Relaxed structures from a DFT study of a stack of WS2, MoS2 and WS2 (bottom to top) in AbA CaC AbA stacking; sites lettered from the bottom, anions in capitals, strained to a common lattice

They can include metastable forms, forms that only their symmetry keeps from distorting, and reference structures, such as a clean host or a free molecule. Many lattices were held, and may come from another functional.

A free-standing sheet (1 Mo, 6 S and 2 W atoms), relaxed in r2SCAN+rVV10:
9
Lattice="2.7476 -1.5863 0 2.7476 1.5863 0 0 0 30" pbc="T T F"
S 0 0 7.191
W 1.832 0 8.756
S 0 0 10.321
S 3.663 0 13.442
Mo 0 0 15
S 3.663 0 16.558
S 0 0 19.679
W 1.832 0 21.244
S 0 0 22.809

A free-standing sheet (1 Mo, 6 S and 2 W atoms), relaxed in rev-vdW-DF2:
9
Lattice="2.7435 -1.584 0 2.7435 1.584 0 0 0 30" pbc="T T F"
S 0 0 7.234
W 1.829 0 8.814
S 0 0 10.393
S 3.658 0 13.43
Mo 0 0 15
S 3.658 0 16.57
S 0 0 19.607
W 1.829 0 21.186
S 0 0 22.766

A free-standing sheet (1 Mo, 6 S and 2 W atoms), relaxed in optB86b-vdW:
9
Lattice="2.7419 -1.583 0 2.7419 1.583 0 0 0 30" pbc="T T F"
S 0 0 7.215
W 1.828 0 8.795
S 0 0 10.375
S 3.656 0 13.429
Mo 0 0 15
S 3.656 0 16.571
S 0 0 19.625
W 1.828 0 21.205
S 0 0 22.785

A free-standing sheet (1 Mo, 6 S and 2 W atoms), relaxed in LDA:
9
Lattice="2.7085 -1.5637 0 2.7085 1.5637 0 0 0 30" pbc="T T F"
S 0 0 7.388
W 1.806 0 8.954
S 0 0 10.521
S 3.611 0 13.444
Mo 0 0 15
S 3.611 0 16.556
S 0 0 19.479
W 1.806 0 21.046
S 0 0 22.612
